Relaxed point defects in As3In4Te2Rb (P-4m2)

Each is one defect in a periodic cell, named by the atoms that it adds and removes. Nearby atoms may have rearranged, and its site needn't be the most stable one. Unless it was free, the lattice is the bulk crystal's, which may come from another functional.

One Te vacancy (As15In20Rb5Te9, charge +2), relaxed in r2SCAN:
49
Lattice="-4.3651 -8.7302 0 -8.7302 4.3651 0 4.3651 0 -16.9591" pbc="T T T"
In -6.549 0.006 -15.572
In -6.567 -4.358 -15.508
In -2.209 -4.327 -15.489
In -2.152 -0.029 -15.484
In 2.202 0.002 -15.511
As -2.259 -6.542 -13.979
As -6.481 -2.164 -13.995
As 2.115 -2.191 -13.995
As -2.108 2.188 -13.975
As -2.182 -2.179 -13.908
In -0.003 -6.097 -12.795
In -4.363 1.734 -12.797
In -4.363 -6.549 -12.353
In -4.354 -2.204 -12.393
In -0.009 -2.157 -12.391
Te -4.607 -4.356 -10.62
Te -0.029 -4.407 -10.637
Te -4.317 0.048 -10.636
Te 0.268 -0.008 -10.618
Rb -2.181 -2.198 -8.404
Rb -2.226 -6.485 -8.305
Rb -6.536 -2.142 -8.316
Rb -6.546 2.114 -8.307
Rb -2.126 2.096 -8.301
Te -8.73 -4.382 -6.323
Te -4.37 -4.37 -6.259
Te -4.352 -0.038 -6.261
Te 0.003 -0.043 -6.258
Te -8.738 -0.024 -6.25
In -10.898 -4.364 -4.526
In -6.559 -4.368 -4.524
In -2.191 -4.362 -4.501
In -6.541 -0.003 -4.507
In -2.173 -0.015 -4.499
As -6.555 -6.55 -3.022
As -10.905 -2.187 -3.02
As -6.553 -2.19 -3.02
As -2.175 -2.19 -2.999
As -6.527 2.187 -3.021
In -4.367 -6.544 -1.551
In -8.728 -2.178 -1.532
In -4.368 -2.183 -1.537
In -8.708 2.184 -1.541
In -4.358 2.184 -1.519
As -8.742 -4.355 -0.017
As -4.397 -4.369 -0.031
As -8.696 0.006 -0.025
As -4.354 -0.008 -0.019
As 0.001 0.004 -0.033

One Te vacancy (As15In20Rb5Te9, charge -2), relaxed in r2SCAN:
49
Lattice="-4.3651 -8.7302 0 -8.7302 4.3651 0 4.3651 0 -16.9591" pbc="T T T"
As 0.032 -4.374 -16.956
As -4.362 4.36 -16.942
In -6.516 -4.36 -15.396
In -2.156 -4.4 -15.422
In -6.533 0.002 -15.37
In -2.203 0.036 -15.417
In 2.152 -0.019 -15.404
As -2.086 -6.563 -13.906
As -6.666 -2.185 -13.886
As -2.179 -2.182 -13.94
As 2.316 -2.178 -13.872
As -2.298 2.193 -13.884
In -4.367 -6.544 -12.577
In 0.068 -2.217 -12.486
In -4.424 -2.138 -12.485
In -8.771 -2.689 -12.05
In -4.326 2.72 -11.997
Te -4.563 -4.383 -10.726
Te -0.054 -4.357 -10.7
Te -4.297 -0.002 -10.69
Te 0.226 0.035 -10.725
Rb -2.17 -2.176 -8.711
Rb -2.196 -6.45 -8.558
Rb -6.527 -2.102 -8.617
Rb -6.559 2.098 -8.61
Rb -2.15 2.093 -8.574
Te -8.72 -4.37 -6.402
Te -4.368 -4.349 -6.335
Te -8.726 0.002 -6.299
Te -4.367 -0.014 -6.314
Te -0.007 -0.026 -6.332
In -10.9 -4.378 -4.578
In -6.552 -4.382 -4.567
In -2.19 -4.361 -4.534
In -6.541 -0.012 -4.522
In -2.184 -0.019 -4.533
As -10.916 -2.201 -3.055
As -6.543 -6.554 -3.041
As -6.554 -2.21 -3.039
As -2.181 -2.188 -3.016
As -6.54 2.185 -3.039
In -4.357 -6.566 -1.495
In -8.739 -2.192 -1.507
In -4.375 -2.197 -1.494
In -8.72 2.188 -1.484
In -4.361 2.18 -1.501
As -8.72 -4.369 -0.006
As -8.742 -0.014 -0.008
As -4.378 -0.007 -0.008

One Te vacancy (As15In20Rb5Te9, charge +1, atomic moments summing to 0.5 μB), relaxed in r2SCAN:
49
Lattice="-4.3651 -8.7302 0 -8.7302 4.3651 0 4.3651 0 -16.9591" pbc="T T T"
In -6.541 -4.29 -15.484
In -6.567 -0.013 -15.508
In -2.161 -0.019 -15.491
In 2.182 0.063 -15.479
In -2.176 -4.347 -15.444
As 2.107 -2.163 -14.004
As -2.107 2.211 -14.006
As -2.174 -6.521 -13.926
As -2.173 -2.165 -13.918
As -6.578 -2.148 -13.933
In -4.363 1.843 -12.791
In -4.386 -2.196 -12.466
In -4.339 -6.549 -12.414
In -0.007 -2.204 -12.388
In -8.743 -2.324 -12.342
Te -4.594 -4.346 -10.662
Te -4.301 0.07 -10.691
Te -0.024 -4.39 -10.647
Te 0.239 0.004 -10.647
Rb -2.171 -2.189 -8.474
Rb -2.211 -6.46 -8.39
Rb -6.548 -2.12 -8.407
Rb -6.56 2.12 -8.376
Rb -2.127 2.117 -8.365
Te -8.73 -4.363 -6.34
Te -4.364 -4.352 -6.278
Te -8.737 -0.008 -6.253
Te -4.359 -0.024 -6.271
Te 0.001 -0.022 -6.279
In -10.901 -4.356 -4.541
In -6.554 -4.36 -4.539
In -2.189 -4.358 -4.505
In -6.543 0.006 -4.506
In -2.175 -0.01 -4.509
As -6.553 -6.543 -3.031
As -10.904 -2.185 -3.023
As -6.548 -2.187 -3.026
As -2.173 -2.183 -3.003
As -6.535 2.199 -3.024
In -4.368 -6.552 -1.538
In -8.723 -2.18 -1.521
In -4.365 -2.187 -1.527
In -8.712 2.191 -1.516
In -4.362 2.201 -1.518
As -4.364 -8.721 -0.009
As -8.716 -4.352 -0.005
As -4.386 -4.37 -0.028
As -8.72 0.003 -0.013
As -4.355 0.002 -0.029

One Te vacancy (As15In20Rb5Te9, charge -1, atomic moments summing to 0.6 μB), relaxed in r2SCAN:
49
Lattice="-4.3651 -8.7302 0 -8.7302 4.3651 0 4.3651 0 -16.9591" pbc="T T T"
As 0.015 -4.368 -16.953
As -4.368 -0.013 -16.957
As -8.727 -4.368 -16.927
In -6.488 -4.355 -15.436
In -2.16 -4.386 -15.412
In -6.54 0.003 -15.401
In -2.2 0.021 -15.409
In 2.127 -0.016 -15.441
As -2.133 -6.577 -13.926
As -6.612 -2.189 -13.916
As -2.18 -2.183 -13.912
As 2.257 -2.172 -13.909
As -2.245 2.211 -13.915
In -4.367 -6.544 -12.519
In 0.056 -2.278 -12.455
In -4.413 -2.076 -12.453
In -8.745 -2.734 -12.256
In -4.351 2.756 -12.229
Te -0.048 -4.528 -10.739
Te -4.568 -4.34 -10.708
Te 0.23 -0.011 -10.706
Te -4.301 0.172 -10.729
Rb -2.177 -2.18 -8.69
Rb -2.222 -6.474 -8.49
Rb -6.501 -2.089 -8.533
Rb -6.583 2.078 -8.531
Rb -2.126 2.106 -8.499
Te -8.727 -4.37 -6.382
Te -4.359 -4.347 -6.304
Te -8.74 -0.009 -6.286
Te -4.358 -0.017 -6.291
Te -0.004 -0.038 -6.312
In -10.902 -4.374 -4.561
In -6.555 -4.379 -4.557
In -2.187 -4.364 -4.51
In -6.546 -0.006 -4.521
In -2.176 -0.021 -4.518
As -6.538 -6.554 -3.033
As -10.913 -2.202 -3.032
As -6.553 -2.202 -3.04
As -2.177 -2.189 -3
As -6.546 2.187 -3.03
In -4.36 -6.564 -1.489
In -8.727 -2.186 -1.509
In -4.379 -2.194 -1.503
In -8.718 2.191 -1.478
In -4.359 2.181 -1.515
As -8.694 -4.37 -0.019
As -4.401 -0.003 -0.02

One As vacancy (As14In20Rb5Te10, charge +3), relaxed in r2SCAN:
49
Lattice="-4.3651 -8.7302 0 -8.7302 4.3651 0 4.3651 0 -16.9591" pbc="T T T"
In -6.546 -4.768 -15.797
In -6.55 0.418 -15.785
In -2.181 -4.353 -15.466
In -2.162 0.044 -15.487
In 2.163 -0.021 -15.48
As -2.274 -6.547 -14.015
As -2.111 -2.157 -14.017
As 2.177 -2.152 -13.912
As -2.201 2.175 -13.917
In -4.394 -6.569 -12.428
In 0.004 -2.151 -12.421
In -4.375 2.189 -12.446
In -0.592 -6.543 -12.081
In -3.793 -2.177 -12.082
Te -8.634 -4.38 -10.659
Te 0.055 -4.332 -10.654
Te -4.433 0.034 -10.651
Te 0.01 0.009 -10.659
Te -4.392 -4.396 -10.645
Rb -6.54 -2.189 -8.366
Rb -2.185 -6.57 -8.271
Rb -2.166 -2.193 -8.294
Rb -2.167 2.129 -8.332
Rb -6.54 2.208 -8.341
Te -8.712 -4.389 -6.279
Te -4.371 -4.385 -6.279
Te -8.714 -0.023 -6.27
Te -4.366 -0.023 -6.273
Te -0.002 -0.03 -6.254
In -2.18 -4.348 -4.555
In -10.893 -4.385 -4.547
In -6.541 -4.361 -4.532
In -6.538 0.002 -4.529
In -2.188 0.002 -4.528
As -10.906 -2.182 -3.075
As -6.532 -6.544 -3.035
As -6.556 -2.181 -3.035
As -2.201 -2.184 -3.03
As -6.517 2.182 -3.025
In -4.332 -6.549 -1.602
In -8.754 -2.167 -1.6
In -4.388 -2.16 -1.563
In -8.725 2.19 -1.606
In -4.329 2.167 -1.557
As -4.412 -4.384 -0.055
As -8.681 -4.334 -0.056
As -8.683 -0.002 -0.055
As -0.05 0.019 -0.055
As -4.363 0.001 -0.024

One As vacancy (As14In20Rb5Te10, charge -3), relaxed in r2SCAN:
49
Lattice="-4.3651 -8.7302 0 -8.7302 4.3651 0 4.3651 0 -16.9591" pbc="T T T"
As 0.011 0.005 -16.898
As -8.615 -4.328 -16.79
As -4.467 -0.034 -16.791
In -2.169 -4.363 -15.44
In -2.205 0.006 -15.359
In 2.219 -0.006 -15.348
In -6.282 -3.793 -15.237
In -6.791 -0.594 -15.226
As 2.149 -2.366 -14.041
As -2.148 2.37 -14.043
As -1.99 -6.514 -13.855
As -2.369 -2.212 -13.861
In -4.972 -2.479 -12.642
In -8.115 -1.896 -12.609
In -4.318 -6.512 -12.508
In -0.039 -2.207 -12.501
In -4.365 2.189 -12.533
Te -4.379 -0.094 -10.869
Te -8.723 -4.281 -10.832
Te -0.004 0.01 -10.732
Te -4.341 -4.431 -10.573
Te -0.03 -4.269 -10.561
Rb -6.476 2.186 -8.671
Rb -2.252 2.185 -8.663
Rb -2.157 -6.572 -8.622
Rb -6.554 -2.183 -8.587
Rb -2.218 -2.139 -8.613
Te -8.736 -4.376 -6.271
Te -4.356 -4.374 -6.272
Te -8.766 0.005 -6.29
Te -4.374 0 -6.311
Te 0.023 -0.002 -6.312
In -10.917 -4.354 -4.469
In -6.54 -4.369 -4.492
In -2.186 -4.381 -4.455
In -6.571 0.03 -4.527
In -2.166 -0.036 -4.536
As -6.55 -6.589 -3.031
As -2.139 -2.173 -2.966
As -6.532 -2.15 -3.031
As -6.581 2.178 -2.97
As -10.91 -2.189 -2.939
In -4.353 -2.155 -1.476
In -4.365 2.163 -1.484
In -4.415 -6.586 -1.433
In -8.668 -2.137 -1.435
In -8.72 2.184 -1.315
As -8.68 -4.377 -0.044
As -4.387 -4.351 -0.04

One As vacancy (As14In20Rb5Te10, charge +1), relaxed in r2SCAN:
49
Lattice="-4.3651 -8.7302 0 -8.7302 4.3651 0 4.3651 0 -16.9591" pbc="T T T"
As -0.049 -4.358 -16.952
As -0.007 -8.714 -16.919
As -4.321 -4.34 -16.923
As -4.32 0.011 -16.941
As -0.006 0.005 -16.901
In -6.557 0.406 -15.666
In -6.523 -4.657 -15.561
In -2.169 -0.045 -15.364
In 2.174 0.058 -15.39
In -2.174 -4.343 -15.337
As -1.943 -6.54 -13.871
As -2.461 -2.183 -13.851
As 2.091 -2.124 -13.84
As -2.11 2.14 -13.824
In -5.009 -2.228 -12.66
In -8.203 -2.225 -12.625
In -4.184 -6.541 -12.385
In -0.207 -2.213 -12.396
In -4.379 2.159 -12.387
Te 0.038 -4.471 -10.768
Te -8.694 -4.317 -10.755
Te -4.351 -4.279 -10.762
Te -4.395 -0.118 -10.803
Te 0.022 -0.017 -10.656
Rb -6.55 -6.528 -8.563
Rb -2.173 -6.556 -8.491
Rb -2.179 -2.189 -8.495
Rb -6.515 2.121 -8.546
Rb -6.53 -2.196 -8.429
Te -8.717 -4.383 -6.268
Te -4.366 -4.386 -6.253
Te -8.729 0.004 -6.272
Te -4.348 -0.005 -6.269
Te 0.001 -0.008 -6.274
In -10.906 -4.365 -4.53
In -6.547 -4.37 -4.493
In -2.175 -4.34 -4.51
In -6.539 0.002 -4.521
In -2.169 0.024 -4.506
As -6.543 -6.542 -2.961
As -10.903 -2.176 -3.017
As -6.551 -2.173 -2.991
As -2.175 -2.158 -2.988
As -6.528 2.187 -3.004
In -4.332 -6.545 -1.505
In -8.745 -2.172 -1.507
In -4.365 -2.142 -1.501
In -8.705 2.2 -1.519
In -4.372 2.173 -1.471

One As vacancy (As14In20Rb5Te10, charge -1), relaxed in r2SCAN:
49
Lattice="-4.3651 -8.7302 0 -8.7302 4.3651 0 4.3651 0 -16.9591" pbc="T T T"
As -0.002 -0.001 -16.951
As -8.536 -4.304 -16.696
As -4.545 -0.072 -16.696
In -2.168 -4.354 -15.552
In -2.192 -0.046 -15.431
In 2.199 0.05 -15.441
In -6.222 -4.166 -15.043
In -6.866 -0.207 -15.042
As -2.166 -6.491 -13.977
As -2.193 -2.232 -13.962
As 2.14 -2.146 -13.95
As -2.126 2.151 -13.936
In -4.668 -2.564 -12.921
In -8.427 -1.816 -12.923
In -4.362 2.18 -12.506
In -4.316 -6.573 -12.41
In -0.022 -2.143 -12.417
Te -8.608 -4.122 -11.063
Te -4.483 -0.241 -11.059
Te -4.34 -4.353 -10.698
Te -0.004 -4.367 -10.718
Te 0.017 0.006 -10.601
Rb -6.606 -6.489 -8.618
Rb -2.131 -6.544 -8.554
Rb -2.22 -2.164 -8.574
Rb -6.479 2.141 -8.622
Rb -6.548 -2.18 -8.525
Te -8.739 -4.392 -6.25
Te -8.746 0.02 -6.284
Te -4.362 0.01 -6.255
Te 0.005 0.016 -6.292
Te -4.367 -4.337 -6.243
In -10.939 -4.394 -4.473
In -6.549 -4.378 -4.465
In -2.172 -4.353 -4.464
In -6.571 -0.001 -4.494
In -2.154 -0.009 -4.489
As -6.532 -6.569 -2.956
As -10.912 -2.192 -2.99
As -6.571 -2.172 -2.971
As -2.105 -2.161 -2.928
As -6.626 2.153 -2.929
In -4.344 -2.168 -1.505
In -4.397 2.174 -1.496
In -4.341 -6.61 -1.424
In -8.752 -2.126 -1.427
In -8.73 2.174 -1.231
As -8.752 -4.356 -0.021
As -4.327 -4.372 -0.032

One As vacancy (As14In20Rb5Te10, charge -2, atomic moments summing to 0.6 μB), relaxed in r2SCAN:
49
Lattice="-4.3651 -8.7302 0 -8.7302 4.3651 0 4.3651 0 -16.9591" pbc="T T T"
As 0.014 0.009 -16.927
As -4.492 -0.036 -16.763
As -8.564 -4.292 -16.728
In -2.162 -4.363 -15.498
In -2.193 -0.019 -15.411
In 2.208 0.037 -15.388
In -6.237 -4.016 -15.122
In -6.796 -0.408 -15.111
As 2.134 -2.251 -14.008
As -2.158 2.248 -13.983
As -2.095 -6.497 -13.902
As -2.268 -2.218 -13.925
In -4.789 -2.547 -12.829
In -8.303 -1.894 -12.738
In -4.339 -6.548 -12.462
In -0.029 -2.177 -12.458
In -4.39 2.177 -12.516
Te -4.461 -0.209 -11.007
Te -8.694 -4.249 -10.886
Te -0.019 0.011 -10.668
Te -4.356 -4.387 -10.648
Te -0.037 -4.315 -10.624
Rb -6.475 2.169 -8.66
Rb -2.153 -6.554 -8.582
Rb -6.559 -2.179 -8.551
Rb -2.226 -2.158 -8.589
Rb -2.258 2.208 -8.642
Te -8.73 -4.381 -6.268
Te -4.356 -4.352 -6.257
Te -8.753 0.017 -6.289
Te -4.365 0.008 -6.289
Te 0.012 0.005 -6.298
In -10.919 -4.365 -4.48
In -6.541 -4.371 -4.48
In -2.173 -4.355 -4.457
In -6.568 0.017 -4.514
In -2.161 -0.018 -4.508
As -6.534 -6.573 -2.989
As -10.906 -2.184 -2.97
As -6.545 -2.159 -3.003
As -6.592 2.175 -2.961
As -2.114 -2.158 -2.938
In -4.345 -2.163 -1.485
In -4.378 2.173 -1.492
In -4.367 -6.583 -1.426
In -8.707 -2.119 -1.44
In -8.702 2.199 -1.274
As -8.707 -4.356 -0.037
As -4.343 -4.358 -0.023

One As vacancy (As14In20Rb5Te10, charge -4, atomic moments summing to 0.6 μB), relaxed in r2SCAN:
49
Lattice="-4.3651 -8.7302 0 -8.7302 4.3651 0 4.3651 0 -16.9591" pbc="T T T"
As -8.655 -4.354 -16.852
As -4.379 -4.379 -16.935
As 0.043 -4.371 -16.927
As 0.009 -0.001 -16.915
As -4.452 -0.032 -16.836
In -2.171 -4.361 -15.44
In -2.207 -0.017 -15.376
In 2.214 0.016 -15.363
In -6.435 -3.792 -15.143
In -6.653 -0.606 -15.102
As 2.184 -2.326 -14.042
As -2.183 2.33 -14.05
As -2.044 -6.513 -13.856
As -2.316 -2.205 -13.856
In -4.947 -2.293 -12.685
In -8.142 -2.021 -12.667
In -4.362 -6.497 -12.524
In 0.004 -2.205 -12.514
In -4.364 2.198 -12.5
Te -8.72 -4.312 -10.747
Te -4.341 -0.016 -10.749
Te 0.01 0.017 -10.733
Te -4.341 -4.386 -10.625
Te -0.01 -4.287 -10.596
Rb -2.159 -6.551 -8.668
Rb -2.197 -2.151 -8.651
Rb -6.497 2.187 -8.67
Rb -2.208 2.199 -8.66
Rb -6.546 -2.175 -8.636
Te -8.741 -4.369 -6.299
Te -4.361 -4.376 -6.3
Te -8.758 -0.006 -6.295
Te -4.377 -0.003 -6.31
Te 0.015 -0.009 -6.315
In -10.913 -4.362 -4.479
In -6.546 -4.373 -4.511
In -2.192 -4.394 -4.473
In -6.566 0.015 -4.51
In -2.174 -0.037 -4.525
As -6.546 -6.578 -3.034
As -10.912 -2.196 -2.952
As -6.542 -2.176 -3.025
As -2.167 -2.194 -2.986
As -6.568 2.178 -2.98
In -4.357 2.189 -1.462
In -4.411 -6.566 -1.421
In -8.68 -2.174 -1.419
In -4.363 -2.198 -1.449
In -8.737 2.171 -1.36

One In vacancy (As15In19Rb5Te10, charge -3), relaxed in r2SCAN:
49
Lattice="-4.3651 -8.7302 0 -8.7302 4.3651 0 4.3651 0 -16.9591" pbc="T T T"
In -6.427 -4.359 -15.588
In -2.289 -4.359 -15.605
In -6.455 0.014 -15.587
In -2.292 0.015 -15.57
In 2.177 0.007 -15.508
As -2.195 -6.519 -13.996
As -6.546 -2.174 -14.007
As -2.191 -2.181 -14.007
As 2.179 -2.189 -13.99
As -2.185 2.198 -14.01
In -4.376 -6.553 -12.495
In -8.723 -2.168 -12.511
In -4.368 -2.177 -12.499
In -0.016 -2.183 -12.505
In -4.361 2.201 -12.5
Te -4.367 -4.364 -10.686
Te 0.01 -4.357 -10.692
Te -8.731 -4.346 -10.697
Te -4.348 0.016 -10.69
Te 0.004 -0.002 -10.689
Rb -6.549 -6.554 -8.384
Rb -2.171 -6.547 -8.4
Rb -6.558 -2.201 -8.403
Rb -2.183 -2.196 -8.383
Rb -6.546 2.169 -8.382
Te -8.739 -4.394 -6.243
Te -4.365 -4.383 -6.234
Te -8.73 -0.02 -6.246
Te -4.385 -0.037 -6.243
Te 0.008 -0.003 -6.248
In -2.184 -0.01 -4.458
In -2.182 -4.509 -4.395
In -10.917 -4.269 -4.38
In -6.546 -4.255 -4.403
In -6.552 -0.131 -4.376
As -6.559 -6.537 -2.991
As -2.17 -2.216 -2.995
As -6.55 2.169 -3.001
As -10.647 -2.207 -2.769
As -6.815 -2.207 -2.771
In -4.283 -6.543 -1.595
In -4.447 -2.192 -1.601
In -8.714 2.104 -1.42
In -4.383 2.271 -1.425
As -8.73 -4.091 -0.253
As -8.734 -0.235 -0.202
As -13.083 -4.358 -0.014
As -4.368 -4.365 -0.02
As -4.383 -0.004 -0.023

One In vacancy (As15In19Rb5Te10, charge -2, atomic moments summing to 0.6 μB), loosely relaxed in r2SCAN:
49
Lattice="-4.3651 -8.7302 0 -8.7302 4.3651 0 4.3651 0 -16.9591" pbc="T T T"
In -2.294 -4.358 -15.604
In -6.431 -4.349 -15.591
In -6.449 0.009 -15.594
In -2.302 0.004 -15.584
In 2.176 0.007 -15.498
As -2.198 -6.516 -14.004
As -6.545 -2.171 -14.015
As -2.195 -2.18 -14.018
As 2.184 -2.196 -14.001
As -2.186 2.197 -14.033
In -4.382 -6.557 -12.506
In -8.726 -2.169 -12.516
In -4.37 -2.178 -12.502
In -0.017 -2.189 -12.515
In -4.358 2.2 -12.508
Te -4.357 -4.37 -10.7
Te 0.018 -4.359 -10.705
Te -8.717 -4.349 -10.71
Te -4.339 0.016 -10.702
Te 0.012 -0.009 -10.71
Rb -6.532 -6.553 -8.398
Rb -2.185 -6.549 -8.42
Rb -6.542 -2.196 -8.424
Rb -2.188 -2.198 -8.397
Rb -6.547 2.171 -8.41
Te -8.738 -4.366 -6.215
Te -4.366 -4.377 -6.212
Te -8.735 -0.041 -6.226
Te -4.392 0.011 -6.228
Te 0.012 -0.041 -6.235
In -2.193 -4.511 -4.369
In -10.92 -4.278 -4.366
In -6.536 -4.242 -4.37
In -6.557 -0.114 -4.369
In -2.184 -0.01 -4.448
As -6.548 -6.535 -2.987
As -2.184 -2.215 -2.988
As -6.552 2.171 -2.978
As -10.629 -2.207 -2.742
As -6.838 -2.183 -2.742
In -4.278 -6.542 -1.577
In -4.455 -2.193 -1.583
In -8.729 2.101 -1.413
In -4.368 2.266 -1.418
As -8.727 -4.083 -0.271
As -8.743 -0.267 -0.248
As -13.087 -4.359 -0.012
As -4.369 -4.365 -0.014
As -4.383 -0.005 -0.018

One interstitial Te atom (As15In20Rb5Te11, charge -2), loosely relaxed in r2SCAN:
51
Lattice="-4.3651 -8.7302 0 -8.7302 4.3651 0 4.3651 0 -16.9591" pbc="T T T"
As -4.61 -0.033 -16.82
In -6.496 -4.526 -15.596
In -2.328 -4.381 -15.643
In -2.28 -0.081 -15.519
In 2.158 0.073 -15.46
In -7.077 -0.089 -15.016
As -5.72 -2.338 -14.397
As -1.897 -2.254 -14.053
As -2.373 -6.457 -14.021
As 2.296 -2.086 -13.962
As -2.267 2.096 -14.004
In -0.108 -5.468 -13.027
In -4.49 -6.523 -12.502
Te -7.335 -3.329 -12.459
In -3.946 -2.31 -12.439
In 0.195 -2.03 -12.406
In -4.35 2.274 -12.356
Te -4.392 -0.122 -10.796
Te -0.058 0.112 -10.664
Te -4.186 -4.468 -10.621
Te -0.11 -4.104 -10.529
Te -8.974 -4.77 -10.179
Rb -6.644 -2.265 -8.846
Rb -2.16 -6.597 -8.533
Rb -2.28 -2.137 -8.464
Rb -2.189 2.055 -8.414
Rb -6.666 1.975 -8.304
Te -8.758 -4.424 -6.258
Te -4.446 -4.389 -6.32
Te -8.822 -0.11 -6.308
Te -4.421 -0.109 -6.292
Te -0.001 -0.058 -6.321
In -6.632 -0.067 -4.552
In -2.19 -0.085 -4.571
In -10.933 -4.418 -4.508
In -6.596 -4.375 -4.501
In -2.276 -4.4 -4.55
As -6.53 -6.63 -3.106
As -10.942 -2.208 -3.062
As -6.605 -2.194 -3.004
As -2.183 -2.231 -3.036
As -6.622 2.107 -3.045
In -4.362 2.058 -1.656
In -4.378 -6.587 -1.554
In -4.38 -2.197 -1.549
In -8.801 -2.103 -1.489
In -8.757 2.073 -1.434
As -8.788 -4.453 -0.278
As -4.439 -4.397 -0.11
As -4.398 -0.029 -0.038
As -0.032 -0.013 -0.037

One interstitial Te atom (As15In20Rb5Te11, charge -1, atomic moments summing to 0.5 μB), loosely relaxed in r2SCAN:
51
Lattice="-4.3651 -8.7302 0 -8.7302 4.3651 0 4.3651 0 -16.9591" pbc="T T T"
As -4.524 0.002 -16.905
In -6.551 -4.503 -15.561
In -2.342 -4.354 -15.625
In -2.261 -0.054 -15.485
In 2.146 0.047 -15.489
In -6.795 -0.01 -15.283
As -5.776 -2.287 -14.378
As -2.357 -6.465 -14.063
As -1.957 -2.243 -14.031
As 2.257 -2.102 -13.952
As -2.254 2.11 -13.966
In -0.068 -5.563 -13.063
In -4.442 -6.529 -12.479
Te -7.361 -3.373 -12.357
In -4.001 -2.287 -12.401
In 0.141 -2.05 -12.416
In -4.377 2.188 -12.35
Te -4.402 -0.13 -10.728
Te -0.069 0.085 -10.671
Te -4.167 -4.469 -10.613
Te -0.077 -4.16 -10.6
Te -8.992 -4.769 -10.226
Rb -6.651 -2.293 -8.748
Rb -2.182 -6.608 -8.489
Rb -2.24 -2.168 -8.455
Rb -2.202 2.065 -8.403
Rb -6.671 1.977 -8.308
Te -8.762 -4.425 -6.266
Te -4.444 -4.395 -6.318
Te -8.811 -0.119 -6.305
Te -4.419 -0.109 -6.296
Te -0.013 -0.063 -6.31
In -2.27 -4.39 -4.557
In -6.618 -0.07 -4.552
In -2.203 -0.066 -4.565
In -10.937 -4.409 -4.52
In -6.598 -4.375 -4.514
As -6.539 -6.611 -3.088
As -10.954 -2.2 -3.065
As -6.606 2.116 -3.058
As -6.607 -2.204 -3.001
As -2.201 -2.22 -3.039
In -4.381 -6.57 -1.55
In -4.368 2.084 -1.637
In -4.387 -2.193 -1.542
In -8.812 -2.132 -1.511
In -8.755 2.128 -1.496
As -8.815 -4.437 -0.225
As -4.444 -4.387 -0.069
As -4.415 -0.023 -0.038
As -0.043 -0.005 -0.042

One interstitial As atom (As16In20Rb5Te10, charge +1), loosely relaxed in r2SCAN:
51
Lattice="-4.3651 -8.7302 0 -8.7302 4.3651 0 4.3651 0 -16.9591" pbc="T T T"
In -2.183 -4.38 -15.498
In -6.535 -4.343 -15.504
In -6.553 0.01 -15.478
In -2.187 0.009 -15.512
In 2.189 -0.009 -15.478
As -2.155 -6.559 -14
As -6.58 -2.167 -13.998
As -2.165 -2.188 -14.048
As 2.177 -2.181 -13.985
As -2.204 2.203 -14.045
In -4.38 -6.609 -12.593
In -4.352 -2.107 -12.597
In -0.017 -2.27 -12.513
In -8.732 -2.177 -12.451
In -4.355 2.295 -12.517
Te -4.37 -4.354 -10.935
Te -0.1 -0.064 -10.825
Te -4.249 0.089 -10.838
Te 0.018 -4.385 -10.669
Te -8.745 -4.329 -10.666
Rb -2.778 -6.583 -8.886
Rb -5.942 -2.123 -8.876
Rb -6.547 2.188 -8.663
Rb -6.57 -6.484 -8.603
Rb -2.15 -2.236 -8.596
As -8.722 -2.223 -7.325
Te -4.363 -4.366 -6.337
Te -0.011 -0.133 -6.326
Te -4.352 0.115 -6.326
Te -8.741 -4.481 -6.093
Te -8.719 0.057 -6.117
In -2.306 -4.379 -4.454
In -2.178 -0.012 -4.544
In -11.058 -4.387 -4.438
In -6.412 -4.381 -4.449
In -6.409 -0.011 -4.45
As -6.516 -6.583 -3.016
As -10.941 -2.199 -2.997
As -6.517 -2.192 -2.999
As -2.202 -2.173 -3.02
As -6.552 2.163 -2.977
In -4.372 -6.568 -1.467
In -8.728 -2.189 -1.531
In -4.352 -2.169 -1.477
In -8.752 2.156 -1.503
In -4.343 2.191 -1.518
As -8.721 -4.362 -0.044
As -4.362 -4.365 -0.02
As -8.748 -0.026 -0.032
As -4.355 0.022 -0.019
As -8.73 4.335 -0.018

One interstitial As atom (As16In20Rb5Te10, charge +3), loosely relaxed in r2SCAN:
51
Lattice="-4.3651 -8.7302 0 -8.7302 4.3651 0 4.3651 0 -16.9591" pbc="T T T"
As -4.362 4.323 -16.957
In -2.203 -4.222 -15.595
In -6.559 -0.16 -15.573
In -6.548 -4.363 -15.47
In -2.177 0.006 -15.494
In 2.186 0.001 -15.496
As -2.193 -6.429 -14.194
As 2.151 -2.31 -14.193
As -2.205 -2.147 -13.974
As -2.205 2.178 -13.992
As -6.564 -2.214 -13.93
In -4.304 -6.414 -12.668
In -4.472 2.034 -12.664
In -0.126 -6.431 -12.614
In 0.059 -2.363 -12.646
In -4.363 -2.146 -12.463
As -9.575 -4.399 -11.469
Te 0.83 -0.025 -11.087
Te -4.571 -4.377 -10.775
Te -0.032 -4.386 -10.713
Te -4.079 0.067 -10.731
Te -8.863 -4.299 -9.026
Rb -6.278 -1.986 -8.672
Rb -2.209 -2.244 -8.575
Rb -2.504 -6.261 -8.49
Rb -6.712 1.809 -8.419
Rb -1.961 2.056 -8.444
Te 0.052 -0.228 -6.35
Te -4.332 0.141 -6.302
Te -4.403 -4.279 -6.241
Te -8.689 -0.75 -5.981
Te -8.658 -3.575 -5.87
In -2.131 -0.016 -4.575
In -2.349 -4.425 -4.36
In -11.075 -4.306 -4.386
In -6.313 -0.077 -4.365
In -6.345 -4.275 -4.248
As -6.572 -6.589 -3.046
As -2.113 -2.166 -3.045
As -6.533 2.18 -3.036
As -11.021 -2.19 -2.873
As -6.421 -2.14 -2.791
In -8.742 -2.172 -1.511
In -8.7 2.159 -1.502
In -4.367 2.197 -1.513
In -4.489 -6.588 -1.435
In -4.191 -2.151 -1.418
As -4.368 -4.375 -0.051
As -8.769 -4.344 -0.056
As -8.716 -0.02 -0.033
As -4.35 0.041 0.001
